Relaxed surfaces of LaSrMnTaO6 (P21)

Miller indices refer to the conventional cell with roughly a = 5.7 Å, b = 5.8 Å, c = 8.1 Å, beta = 90.1°. A slab's termination, or an adsorbate's site, needn't be the most stable one. Unless it was free, the lattice is the bulk crystal's, which may come from another functional.

A (011) slab (12 La, 12 Mn, 72 O, 12 Sr and 12 Ta atoms), relaxed in r2SCAN with the first 44 atoms held:
120
Lattice="11.351 0 0 5.6699 9.9256 0 0 0 29.6877" pbc="T T F"
Mn 7.088 3.352 12.486
Mn 12.764 3.352 12.486
Mn 9.933 8.28 12.511
Mn 15.608 8.28 12.511
O 5.337 4.269 13.327
O 11.012 4.269 13.327
Sr 7.045 6.517 13.495
Sr 12.72 6.517 13.495
O 0.919 1.534 13.57
O 6.594 1.534 13.57
O 8.666 9.628 13.643
O 14.341 9.628 13.643
O 6.009 8.776 13.652
O 11.684 8.776 13.652
O 3.829 6.631 13.818
O 9.505 6.631 13.818
La 4.218 1.818 13.863
La 9.893 1.818 13.863
O 2.679 3.983 14.13
O 8.355 3.983 14.13
Ta 4.277 5.024 14.811
Ta 9.953 5.024 14.811
Ta 1.398 0.006 14.85
Ta 7.074 0.006 14.85
O 5.865 5.846 15.602
O 11.541 5.846 15.602
O 4.757 3.316 15.837
O 10.432 3.316 15.837
Sr 9.976 8.2 15.831
Sr 15.652 8.2 15.831
O 5.486 0.486 15.885
O 11.161 0.486 15.885
O 2.553 1.313 15.862
O 8.229 1.313 15.862
O 7.516 8.468 16.045
O 13.192 8.468 16.045
La 7.133 3.5 16.201
La 12.809 3.5 16.201
O 8.798 5.554 16.376
O 14.473 5.554 16.376
Mn 4.263 1.697 17.202
Mn 9.938 1.697 17.202
Mn 7.088 6.695 17.177
Mn 12.764 6.695 17.177
Mn 4.367 5.065 8.298
Mn 10.041 5.064 8.298
O 5.292 0.966 8.731
O 10.968 0.966 8.731
Sr 7.038 2.789 8.824
Sr 12.714 2.79 8.825
O 6.165 5.146 8.935
O 11.839 5.147 8.935
O 6.437 7.981 8.859
O 12.114 7.982 8.859
O 8.826 6.356 8.999
O 14.501 6.355 8.999
O 3.759 3.374 9.137
O 9.435 3.373 9.137
La 9.946 8.54 9.278
La 15.622 8.54 9.278
O 2.676 0.723 9.54
O 8.351 0.723 9.54
Ta 7.058 6.601 10.021
Ta 12.733 6.601 10.021
Ta 4.272 1.723 10.119
Ta 9.948 1.722 10.119
O 5.871 2.543 10.931
O 11.546 2.543 10.931
O 5.455 7.059 11.13
O 11.13 7.06 11.13
O 8.198 7.913 11.125
O 13.874 7.913 11.125
O 4.732 0.013 11.224
O 10.408 0.013 11.224
Sr 4.228 4.887 11.298
Sr 9.905 4.887 11.298
O 7.486 5.194 11.398
O 13.16 5.194 11.398
La 1.464 0.151 11.482
La 7.139 0.151 11.482
O 3.14 2.287 11.761
O 8.816 2.286 11.761
O 5.443 7.824 18.134
O 11.119 7.824 18.134
Sr 6.991 9.896 18.084
Sr 12.667 9.896 18.083
O 6.624 4.945 18.333
O 12.299 4.945 18.333
O 6.016 2.212 18.363
O 11.691 2.212 18.363
O 3.016 3.009 18.378
O 8.691 3.009 18.378
O 3.729 0.079 18.604
O 9.405 0.079 18.605
La 4.217 5.109 18.613
La 9.893 5.109 18.613
O 8.42 7.285 18.755
O 14.096 7.285 18.755
Ta 7.068 3.373 19.625
Ta 12.744 3.373 19.625
Ta 9.903 8.369 19.58
Ta 15.579 8.369 19.58
Sr 4.309 1.781 20.363
Sr 9.985 1.781 20.363
O 5.487 3.865 20.505
O 11.163 3.866 20.505
O 8.244 4.677 20.477
O 13.92 4.677 20.477
O 4.834 6.73 20.47
O 10.509 6.73 20.47
O 5.598 9.463 20.532
O 11.274 9.463 20.532
La 7.096 6.619 20.602
La 12.772 6.618 20.602
O 1.873 1.867 20.805
O 7.549 1.867 20.805
O 8.492 8.61 21.074
O 14.167 8.609 21.074
Mn 1.582 0.08 21.399
Mn 7.258 0.08 21.398

A (100) slab (8 La, 8 Mn, 48 O, 8 Sr and 8 Ta atoms), relaxed in r2SCAN:
80
Lattice="5.7598 0 0 0 16.1669 0 0 0 27.3053" pbc="T T F"
O 1.596 6.283 8.111
O 1.596 14.366 8.111
O 4.603 6.269 8.414
O 4.603 14.353 8.414
Sr 0.187 4.315 9.11
Sr 0.188 12.399 9.11
O 2.977 4.019 9.227
O 2.977 12.102 9.227
Ta 2.993 5.977 9.321
Ta 2.993 14.061 9.321
La 0.309 7.789 9.47
La 0.309 15.872 9.47
Mn 2.827 2.058 9.644
Mn 2.827 10.142 9.645
O 2.807 0.052 9.762
O 2.807 8.136 9.761
O 0.857 2.187 10.326
O 0.857 10.27 10.326
O 1.291 5.897 10.644
O 1.291 13.98 10.644
O 3.979 5.978 11.106
O 3.979 14.062 11.106
O 3.958 2.206 11.275
O 3.958 10.29 11.276
O 5.649 0.051 11.79
O 5.649 8.134 11.79
Ta 5.733 2.051 12.138
Ta 5.733 10.135 12.138
Sr 2.718 4.173 12.224
Sr 2.718 12.257 12.224
Mn 0.005 6.016 12.308
La 3.139 8.008 12.266
Mn 0.005 14.099 12.308
La 3.139 16.092 12.266
O 0.128 3.93 12.575
O 0.128 12.013 12.575
O 1.602 1.659 13.224
O 1.602 9.742 13.224
O 1.76 6.461 13.538
O 1.76 14.545 13.538
O 4.64 1.634 13.767
O 4.64 9.717 13.767
O 4.482 6.436 14.081
O 4.481 14.52 14.081
O 3.008 4.166 14.731
O 3.008 12.249 14.731
La 0.259 0.087 15.039
Mn 2.885 2.079 14.997
La 0.259 8.17 15.039
Mn 2.885 10.163 14.997
Sr 5.598 3.922 15.081
Sr 5.598 12.005 15.081
Ta 2.853 6.044 15.167
Ta 2.853 14.127 15.167
O 2.769 8.044 15.515
O 2.769 16.128 15.515
O 1.078 5.889 16.03
O 1.078 13.972 16.03
O 1.099 2.117 16.2
O 1.099 10.2 16.2
O 4.171 2.199 16.661
O 4.171 10.282 16.661
O 3.737 5.908 16.979
O 3.737 13.992 16.979
O 5.687 8.043 17.544
O 5.687 16.126 17.544
Mn 5.707 6.037 17.661
Mn 5.707 14.121 17.661
La 3.189 0.306 17.835
La 3.189 8.39 17.836
Ta 0.113 2.118 17.984
Ta 0.113 10.202 17.984
O 0.097 4.077 18.078
O 0.097 12.16 18.078
Sr 3.067 3.78 18.196
Sr 3.067 11.863 18.196
O 1.723 1.826 18.892
O 1.723 9.909 18.892
O 4.476 1.813 19.194
O 4.476 9.896 19.194

A (013) slab (20 La, 20 Mn, 120 O, 20 Sr and 20 Ta atoms), relaxed in r2SCAN with the first 76 atoms held:
200
Lattice="11.351 0 0 5.6699 19.0767 0 0 0 28.5421" pbc="T T F"
Mn 4.257 13.022 11.952
Mn 9.933 13.022 11.952
O 5.337 4.714 12.195
O 11.012 4.714 12.195
O 8.666 14.753 12.275
O 14.341 14.753 12.275
Sr 4.301 9.368 12.442
Sr 9.976 9.368 12.442
O 10.427 18.977 12.408
O 16.102 18.977 12.408
O 7.516 9.707 12.496
O 13.192 9.707 12.496
La 1.458 0.24 12.634
La 7.133 0.24 12.634
O 6.009 14.015 12.701
O 11.684 14.015 12.701
O 2.679 4.859 13.034
O 8.355 4.859 13.034
Ta 4.277 6.101 13.116
Ta 9.953 6.101 13.116
Ta 7.068 15.611 13.176
Ta 12.744 15.611 13.176
O 5.865 7.206 13.4
O 11.541 7.206 13.4
O 8.223 17.246 13.415
O 13.899 17.246 13.415
Sr 7.045 11.971 13.676
Sr 12.72 11.971 13.676
O 0.919 2.452 13.751
O 6.594 2.452 13.751
O 5.48 16.537 13.842
O 11.156 16.537 13.842
La 4.218 2.843 13.867
La 9.893 2.843 13.867
O 3.829 12.229 13.901
O 9.505 12.229 13.901
O 3.122 7.332 14.218
O 8.798 7.332 14.218
Mn 7.088 8.719 14.354
Mn 12.764 8.719 14.354
Mn 9.933 18.239 14.393
Mn 15.608 18.239 14.393
O 5.337 9.931 14.636
O 11.012 9.931 14.636
O 2.996 0.893 14.716
O 8.672 0.893 14.716
O 4.757 5.118 14.849
O 10.432 5.118 14.849
Sr 9.976 14.585 14.883
Sr 15.652 14.585 14.883
O 7.516 14.924 14.937
O 13.192 14.924 14.937
O 0.339 0.156 15.142
O 6.014 0.156 15.142
La 7.133 5.457 15.075
La 12.809 5.457 15.075
O 8.355 10.076 15.475
O 14.031 10.076 15.475
Ta 1.398 1.751 15.617
Ta 7.074 1.751 15.617
Ta 4.277 11.318 15.556
Ta 9.953 11.318 15.556
O 5.865 12.423 15.841
O 11.541 12.423 15.841
O 2.553 3.386 15.856
O 8.229 3.386 15.856
Sr 7.045 17.188 16.116
Sr 12.72 17.188 16.116
O 6.594 7.669 16.192
O 12.27 7.669 16.192
O 5.486 2.678 16.283
O 11.161 2.678 16.283
La 4.218 8.06 16.308
La 9.893 8.06 16.308
O 9.505 17.446 16.341
O 15.18 17.446 16.341
O 1.221 3.822 7.452
O 6.897 3.822 7.452
O 2.965 6.444 8.434
O 8.641 6.444 8.434
Ta 7.182 5.298 8.497
Ta 12.858 5.298 8.498
Sr 1.46 1.755 8.81
Sr 7.135 1.756 8.81
O 3.846 1.93 9.122
O 9.521 1.93 9.122
O 5.661 6.176 9.113
O 11.337 6.176 9.113
O 6.738 11.472 9.053
O 12.414 11.471 9.053
La 4.442 11.543 9.298
La 10.117 11.543 9.298
Mn 4.248 7.743 9.49
Mn 9.924 7.743 9.49
O 8.273 15.919 9.487
O 13.949 15.919 9.487
Mn 7.048 17.376 9.66
Mn 12.723 17.376 9.659
O 11.19 18.641 9.743
O 16.865 18.641 9.743
O 3.127 9.507 9.941
O 8.803 9.507 9.941
O 4.807 13.663 9.939
O 10.482 13.663 9.939
Sr 4.336 4.176 10.082
Sr 10.012 4.176 10.082
O 1.882 4.404 10.098
O 7.557 4.404 10.097
O 5.931 8.895 10.23
O 11.606 8.895 10.23
La 7.126 13.999 10.248
La 12.801 14 10.248
O 8.392 18.731 10.549
O 14.068 18.731 10.549
Ta 4.338 0.867 10.623
Ta 10.014 0.867 10.623
Ta 7.158 10.348 10.632
Ta 12.833 10.348 10.632
O 5.917 2.028 10.951
O 11.593 2.029 10.951
O 8.312 12.005 11.101
O 13.987 12.005 11.101
Sr 7.041 6.925 11.308
Sr 12.717 6.924 11.308
O 6.457 16.313 11.346
O 12.133 16.313 11.346
La 9.779 16.624 11.265
La 15.454 16.625 11.265
O 3.842 6.974 11.435
O 9.517 6.974 11.435
O 5.525 11.303 11.447
O 11.201 11.302 11.447
O 3.169 2.113 11.815
O 8.845 2.113 11.815
Mn 1.436 3.478 11.972
Mn 7.111 3.478 11.972
O 8.774 12.517 16.653
O 14.45 12.517 16.653
Mn 7.059 13.889 16.688
Mn 12.734 13.889 16.688
Mn 4.231 4.447 16.766
Mn 9.906 4.447 16.765
O 2.912 6.102 17.109
O 8.587 6.102 17.109
O 5.514 15.317 17.15
Sr 4.337 0.694 17.222
Sr 10.013 0.694 17.222
O 11.19 15.317 17.15
O 4.859 10.369 17.31
O 10.534 10.369 17.31
O 1.868 1.05 17.375
O 7.543 1.05 17.375
O 5.861 5.459 17.608
O 11.537 5.459 17.608
La 7.26 10.773 17.64
La 12.935 10.773 17.64
O 8.437 15.155 17.692
O 14.112 15.155 17.692
Ta 7.046 7.006 18.137
Ta 12.722 7.006 18.137
Ta 9.821 16.559 18.061
Ta 15.496 16.559 18.061
O 2.591 8.589 18.25
O 8.267 8.589 18.25
Sr 1.32 3.453 18.509
Sr 6.995 3.453 18.509
O 5.702 17.675 18.493
O 11.377 17.675 18.493
O 3.775 3.562 18.676
O 9.45 3.562 18.676
La 4.253 13.115 18.663
La 9.928 13.115 18.663
O 6.587 13.177 18.742
O 12.262 13.177 18.742
O 5.429 7.968 18.816
O 11.104 7.968 18.816
O 8.427 17.537 18.989
O 14.102 17.537 18.989
Mn 4.223 9.554 19.138
Mn 9.898 9.554 19.138
Mn 1.465 0.105 19.212
Mn 7.14 0.105 19.212
O 5.5 1.446 19.43
O 11.176 1.446 19.43
O 8.92 11.175 19.397
O 14.595 11.175 19.397
La 6.865 15.526 19.396
La 12.541 15.526 19.396
O 1.856 6.024 19.658
O 7.532 6.024 19.658
O 4.584 15.338 19.67
O 10.26 15.338 19.67
Sr 4.276 5.857 19.793
Sr 9.951 5.857 19.793
Ta 4.125 2.481 20.163
Ta 9.801 2.481 20.163
O 2.514 1.572 20.316
O 8.19 1.572 20.316
O 4.639 3.846 21.253
O 10.314 3.846 21.253

A (112) slab (16 La, 16 Mn, 96 O, 16 Sr and 16 Ta atoms), relaxed in r2SCAN with the first 64 atoms held:
160
Lattice="11.4309 0 0 0.1742 16.1715 0 0 0 27.2833" pbc="T T F"
O 7.979 4.946 11.719
O 8.067 13.032 11.719
O 2.574 1.081 12.107
Sr 5.079 1.172 12.105
O 1.674 4.952 12.111
Sr 5.18 5.148 12.069
O 2.661 9.167 12.107
Sr 5.167 9.258 12.105
O 1.761 13.037 12.111
Sr 5.267 13.234 12.069
Ta 2.203 2.999 12.202
Ta 7.849 3.03 12.176
Mn 2.216 7.049 12.215
Mn 7.906 7.043 12.18
Ta 2.29 11.085 12.202
Ta 7.936 11.116 12.176
Mn 2.304 15.135 12.215
Mn 7.993 15.129 12.18
La 10.571 0.846 12.327
La 10.663 4.834 12.297
La 10.658 8.932 12.327
La 10.75 12.92 12.297
O 7.962 1.091 12.717
O 8.049 9.177 12.717
O 0.496 2.701 13.232
O 0.583 10.787 13.232
O 9.73 6.799 13.337
O 9.817 14.885 13.337
O 6.348 3.362 13.384
O 6.435 11.448 13.384
O 3.861 6.654 13.538
O 3.948 14.74 13.538
O 9.095 3.465 13.745
O 9.182 11.55 13.745
O 3.252 3.214 13.822
O 3.339 11.3 13.822
O 0.917 7.426 13.883
O 1.004 15.511 13.883
O 6.731 6.73 13.975
O 6.818 14.816 13.975
O 5.077 0.874 14.578
O 5.164 8.96 14.578
Sr 2.278 1.077 14.928
Sr 2.365 9.162 14.928
O 10.203 0.88 14.97
Mn 5.004 2.971 15.039
O 11.19 5.096 14.966
Sr 2.264 5.186 14.964
Ta 5.034 7.045 15.035
O 10.29 8.966 14.97
Mn 5.091 11.057 15.039
O 11.277 13.181 14.966
Sr 2.351 13.272 14.964
Ta 5.121 15.13 15.035
Mn 10.745 2.977 15.074
Ta 10.819 7.013 15.061
Mn 10.832 11.063 15.074
Ta 10.906 15.099 15.061
La 7.761 0.762 15.156
La 7.756 4.86 15.186
La 7.848 8.848 15.156
La 7.843 12.946 15.186
O 5.147 5.105 15.576
O 5.234 13.191 15.576
O 9.467 6.912 7.961
O 9.554 14.998 7.961
O 6.487 7.344 8.156
O 6.574 15.429 8.156
O 8.868 3.163 8.364
O 1.111 6.885 8.44
O 8.955 11.248 8.363
O 1.199 14.97 8.44
Sr 8.124 0.992 8.773
Sr 8.211 9.078 8.773
Sr 7.975 5.2 8.947
Sr 8.062 13.286 8.947
O 10.931 0.98 9.105
O 11.018 9.066 9.106
O 4.477 0.982 9.34
O 5.23 5.119 9.306
Ta 10.717 7.131 9.264
O 4.564 9.068 9.34
O 5.317 13.205 9.306
Ta 10.804 15.217 9.264
Mn 10.498 3.02 9.36
Ta 5.198 7.137 9.421
Mn 10.585 11.106 9.36
Ta 5.285 15.223 9.421
Mn 5.06 3.048 9.533
Mn 5.147 11.134 9.533
La 1.929 0.736 9.558
La 1.911 5.097 9.61
La 2.016 8.821 9.558
La 1.998 13.182 9.61
O 10.936 5.163 9.855
O 11.023 13.249 9.855
O 3.342 6.833 10.283
O 3.43 14.918 10.283
O 1.184 2.87 10.407
O 1.271 10.955 10.407
O 9.309 7.486 10.622
O 9.396 15.572 10.622
O 6.669 2.602 10.676
O 6.756 10.687 10.676
O 6.141 7.268 11.012
O 0.62 7.47 11.024
O 6.228 15.354 11.012
O 0.707 15.556 11.024
O 3.77 3.387 11.052
O 3.857 11.473 11.052
O 9.611 2.779 11.259
O 9.698 10.865 11.259
O 9.058 6.729 16.107
O 3.469 7.305 16.142
O 9.145 14.815 16.107
O 3.557 15.39 16.142
O 6.825 2.723 16.228
O 6.912 10.809 16.228
O 0.942 2.714 16.295
O 1.029 10.8 16.296
O 6.275 7.563 16.638
O 6.362 15.649 16.638
O 3.799 2.602 16.693
O 3.886 10.687 16.693
O 0.336 7.165 16.762
O 0.423 15.25 16.762
O 9.479 3.254 16.954
O 9.566 11.34 16.954
O 2.22 4.915 17.537
O 2.307 13.001 17.537
Sr 11.05 4.933 17.644
Sr 11.138 13.018 17.644
Sr 10.872 1.214 17.726
Mn 7.83 6.972 17.743
Sr 10.96 9.3 17.726
Mn 7.917 15.058 17.743
Ta 7.734 2.863 17.845
Mn 2.344 6.991 17.837
Ta 7.822 10.949 17.845
Mn 2.432 15.076 17.837
O 8.293 0.966 17.928
O 7.518 4.928 17.864
O 8.38 9.052 17.928
O 7.605 13.014 17.863
Ta 2.082 2.922 18.006
Ta 2.169 11.008 18.006
O 2.112 0.939 18.137
La 4.783 4.791 18.143
O 2.199 9.024 18.138
La 4.87 12.877 18.143
La 4.616 0.938 18.225
La 4.703 9.023 18.225
O 4.184 6.851 18.848
O 4.271 14.937 18.848
O 0.471 3.114 18.949
O 0.558 11.199 18.949
O 6.302 2.699 19.009
O 6.389 10.784 19.009
O 3.528 3.104 19.227
O 3.616 11.189 19.227

A (12-3) slab (12 La, 12 Mn, 72 O, 12 Sr and 12 Ta atoms), relaxed in r2SCAN with the first 46 atoms held:
120
Lattice="11.4364 0 0 2.7378 12.4308 0 0 0 27.9627" pbc="T T F"
O 1.94 4.354 11.863
La 3.322 11.246 11.895
O 7.579 4.57 12.042
Mn 3.541 0.618 12.242
Mn 9.225 0.617 12.215
O 2.301 9.114 12.371
Sr 6.457 2.419 12.57
O 3.981 2.684 12.631
O 7.817 9.219 12.553
O 5.119 8.417 12.708
La 11.95 2.685 12.859
O 10.982 9.033 12.986
Ta 9.197 4.566 13.117
O 9.307 2.546 13.204
Ta 3.504 4.52 13.178
O 9.272 6.519 13.175
O 10.298 12.379 13.396
O 1.743 0.647 13.453
O 2.945 6.431 13.492
Sr 6.452 6.431 13.459
O 13.295 12.224 13.722
La 11.939 6.685 13.754
O 4.76 0.009 13.901
Mn 3.46 8.487 14.1
Mn 9.143 8.487 14.074
O 10.918 4.553 14.23
O 4.997 4.658 14.412
Sr 6.375 10.288 14.429
O 3.899 10.554 14.49
O 2.3 3.855 14.567
La 11.869 10.554 14.718
O 8.163 4.472 14.845
Ta 6.378 0.004 14.976
O 6.453 1.957 15.034
Ta 3.423 12.389 15.036
O 9.226 10.415 15.063
Sr 3.633 1.869 15.317
O 7.478 7.818 15.255
O 13.097 8.517 15.311
O 11.562 1.87 15.35
La 9.119 2.123 15.613
O 10.476 7.662 15.581
O 4.678 7.878 15.76
Mn 6.324 3.925 15.933
Mn 12.077 3.926 15.959
O 10.837 12.422 16.089
O 1.869 1.11 8.022
O 6.971 0.378 8.209
O 10.302 1.288 8.508
O 4.539 1.827 8.674
Mn 3.361 9.82 8.929
Sr 11.731 11.804 8.994
La 6.133 12.162 9.224
Ta 0.56 1.335 9.314
Ta 6.269 1.539 9.421
O 2.487 5.605 9.505
O 3.483 11.645 9.488
O 12.066 3.253 9.575
O 6.681 3.448 9.587
O 13.207 9.047 9.653
La 3.164 3.453 9.847
Sr 9.318 3.043 9.896
O 7.328 10.044 9.903
O 4.692 8.91 10.003
O 10.419 9.351 10.226
Mn 12.133 5.214 10.426
Mn 6.397 5.226 10.494
O 2.301 1.262 10.638
O 7.873 1.221 10.672
O 5.266 0.61 10.83
O 6.824 7.168 10.813
Sr 9.27 7.355 10.894
La 3.287 7.191 10.973
O 11.036 1.17 11.205
Ta 6.304 9.107 11.198
Ta 12.022 9.171 11.216
O 11.989 7.118 11.325
O 12.171 11.11 11.335
O 10.339 4.601 11.493
O 4.624 5.154 11.559
Sr 9.161 11.005 11.574
O 5.715 10.995 11.754
O 2.209 0.074 16.243
Sr 3.461 5.829 16.332
O 12.401 5.963 16.348
La 9.139 5.92 16.397
O 13.725 11.747 16.572
O 6.725 5.81 16.768
O 8.07 12.328 16.763
Ta 6.295 7.791 16.921
Ta 12.096 7.842 16.948
O 10.236 3.857 17.081
Sr 3.53 9.598 17.073
O 6.217 9.84 17.147
O 11.567 9.757 17.1
O 4.571 3.757 17.222
La 9.156 10.003 17.396
O 7.569 3.187 17.482
O 1.921 3.298 17.51
Mn 6.262 11.852 17.623
Mn 11.915 11.746 17.768
O 2.237 7.753 17.926
O 8.076 7.95 18.025
Sr 0.59 1.372 18.08
O 9.494 1.376 18.137
O 5.337 7.102 18.395
O 10.9 7.206 18.404
O 3.089 1.076 18.726
La 6.792 1.224 18.68
Ta 3.533 2.977 18.68
O 10.164 11.467 18.819
Ta 9.352 3.234 18.872
La 6.322 4.87 18.937
Sr 12.334 5.122 18.976
O 8.75 5.206 19.046
Mn 9.212 7.063 19.311
O 5.262 2.79 19.527
O 11.02 3.212 19.672
O 2.964 4.296 19.807
O 8.022 2.74 20.074

A (123) slab (12 La, 12 Mn, 72 O, 12 Sr and 12 Ta atoms), relaxed in r2SCAN with the first 52 atoms held:
120
Lattice="11.4309 0 0 -2.7281 12.433 0 0 0 27.8635" pbc="T T F"
La 10.571 1.021 11.695
O 0.917 7.782 11.697
O 6.731 7.127 11.947
O 7.962 1.349 12.019
O 5.164 9.435 12.021
Mn -0.599 11.596 12.019
Mn 5.091 11.582 11.987
O 6.348 3.713 12.146
O 0.496 3.035 12.15
Sr 2.365 9.713 12.314
O -1.141 9.531 12.401
O 9.095 3.896 12.474
O 3.252 3.669 12.606
La 7.848 9.459 12.609
Ta -0.612 7.651 12.938
Ta 5.034 7.676 12.906
O 6.915 11.611 13.169
O -0.241 5.764 13.287
Sr 2.264 5.851 13.265
O 1.045 11.516 13.398
La 7.756 5.585 13.555
O -1.898 12.346 13.557
Mn 5.004 3.713 13.846
O 3.916 11.691 13.806
O 5.077 1.566 13.88
Mn -0.686 3.727 13.879
O 5.147 5.913 13.878
O 9.112 7.598 14.009
O 3.533 8.277 14.005
Sr 2.278 1.843 14.174
O 10.203 1.662 14.26
O 6.28 8.46 14.333
La 7.761 1.59 14.468
O 0.437 8.233 14.466
Ta 2.219 12.24 14.766
Ta 8.004 12.215 14.798
O 6.828 3.742 15.029
O 8.375 10.328 15.146
Sr -0.551 10.415 15.124
O 0.958 3.647 15.257
O 9.446 4.477 15.416
La 4.941 10.149 15.414
O 3.828 3.822 15.665
O 2.262 6.13 15.739
Mn 2.189 8.277 15.706
Mn 7.93 8.291 15.738
O 2.332 10.477 15.737
O 3.446 0.408 15.865
O 6.296 12.162 15.869
Sr -0.537 6.407 16.033
O 7.388 6.226 16.12
O 6.192 0.591 16.193
O 6.811 9.926 7.955
O 3.906 11.054 8.273
O 10.728 0.139 8.36
O -1.643 10.472 8.438
O 1.339 12.313 8.451
Sr 8.228 0.547 8.593
La 1.802 0.372 9.011
Ta 7.945 10.832 9.056
Ta 2.335 10.973 9.262
O 1.064 2.572 9.537
O 2.371 8.955 9.484
Sr 5.127 9.305 9.464
O 6.789 2.26 9.684
O 3.856 3.235 9.933
La -0.743 9.06 9.952
O 9.558 2.632 10.151
O 7.856 4.995 10.216
O 8.176 8.941 10.221
Mn 8.033 6.954 10.339
Mn 2.189 7.083 10.277
O 6.399 11.386 10.288
Sr 5.223 5.029 10.512
O 0.598 10.778 10.487
O 1.708 5.17 10.655
La -0.679 4.64 10.809
O 3.222 11.563 10.83
O -2.305 11.656 10.757
Ta 2.269 3.148 10.895
Ta 7.852 3.096 10.956
O 9.852 6.95 11.226
O 2.556 1.218 11.342
Sr 5.048 1.408 11.317
O 3.903 6.986 11.455
La 4.91 6.365 16.204
O 0.266 0.357 16.437
Ta 2.157 4.333 16.637
Ta 7.881 4.35 16.672
Sr 10.813 2.598 16.826
O 8.263 2.383 17.023
O 3.935 8.329 16.951
O 9.562 8.226 17.102
O 6.547 9.005 17.132
La 4.779 2.255 17.219
O 0.921 8.292 17.301
Mn 7.832 0.417 17.39
O 2.257 2.546 17.443
Mn 2.239 0.448 17.544
O 0.539 4.765 17.731
O -0.617 10.79 17.651
O 6.159 4.312 17.762
O 4.661 10.981 17.87
Sr 8.067 10.777 17.958
O 3.354 5.244 18.114
O 8.938 4.987 18.189
La 2.136 10.892 18.22
O 4.123 0.568 18.564
Ta -0.658 9.036 18.565
Ta 5.179 9.125 18.646
Sr 7.99 7.379 18.86
Mn -0.79 5.318 19.041
O 5.527 7.13 18.964
La 2.092 7.379 18.968
Mn 5.061 5.281 19.061
O -0.37 7.113 19.378
O 3.498 9.1 19.546
O 9.251 9.337 19.551
O 0.863 9.498 19.612
O 6.474 9.771 19.715

A (010) slab (8 La, 8 Mn, 48 O, 8 Sr and 8 Ta atoms), relaxed in r2SCAN with the first 32 atoms held:
80
Lattice="9.8737 0 0 3.3554 9.2929 0 0 0 27.5084" pbc="T T F"
Sr 4.089 1.196 12.141
Sr 10.704 5.842 12.141
O 9.402 0.791 12.191
O 6.142 5.437 12.191
Ta 0.879 2.325 12.346
Ta 7.494 6.971 12.346
Mn 4.131 4.63 12.363
Mn 10.746 9.277 12.363
O 2.165 3.774 12.47
O 8.78 8.421 12.47
La 7.457 3.457 12.594
La 4.198 8.103 12.594
O 1.963 1.145 13.468
O 8.578 5.792 13.468
O 4.926 3.048 13.58
O 11.54 7.695 13.58
O 9.699 2.997 13.929
O 6.44 7.643 13.929
O 7.024 1.274 14.067
O 3.765 5.92 14.067
Sr 2.525 3.451 15.021
Sr 9.14 8.097 15.021
O 7.087 3.856 15.071
O 3.828 8.502 15.071
Mn 2.483 0.016 15.243
Ta 5.736 2.322 15.226
Mn 9.098 4.662 15.243
Ta 12.35 6.968 15.226
O 4.449 0.872 15.35
O 11.064 5.519 15.35
La 9.031 1.19 15.473
La 5.772 5.836 15.473
O 4.85 3.185 8.031
O 11.465 7.831 8.031
O 6.961 1.113 8.53
O 3.702 5.76 8.531
Sr 2.717 3.587 9.183
Sr 9.331 8.234 9.183
Ta 5.754 2.33 9.344
Ta 12.368 6.976 9.344
O 7.221 3.843 9.498
O 3.962 8.49 9.498
O 4.313 0.86 9.603
O 10.928 5.507 9.603
Mn 2.422 0.044 9.688
Mn 9.036 4.69 9.688
La 8.872 0.995 9.787
La 5.613 5.641 9.787
O 1.643 1.682 10.622
O 8.257 6.328 10.622
O 4.685 3.512 10.678
O 11.3 8.159 10.678
O 6.761 1.631 11.183
O 9.475 3.423 11.233
O 3.502 6.277 11.183
O 6.216 8.069 11.233
O 4.605 3.468 16.385
O 11.22 8.114 16.385
O 1.614 1.524 16.488
O 8.229 6.17 16.488
O 6.71 1.691 16.923
O 9.539 3.394 16.874
O 3.45 6.337 16.923
O 6.28 8.041 16.874
Sr 3.998 1.14 17.817
Sr 10.612 5.787 17.817
Mn 7.354 0.036 17.938
Mn 4.095 4.682 17.938
O 9.231 0.737 17.962
O 5.971 5.383 17.961
Ta 0.917 2.403 18.246
O 2.29 3.804 18.183
Ta 7.531 7.05 18.246
O 8.904 8.451 18.183
La 7.697 3.675 18.264
La 4.438 8.321 18.264
O 1.92 1.072 19.116
O 8.535 5.719 19.115
O 9.576 3.068 19.481
O 6.317 7.714 19.481
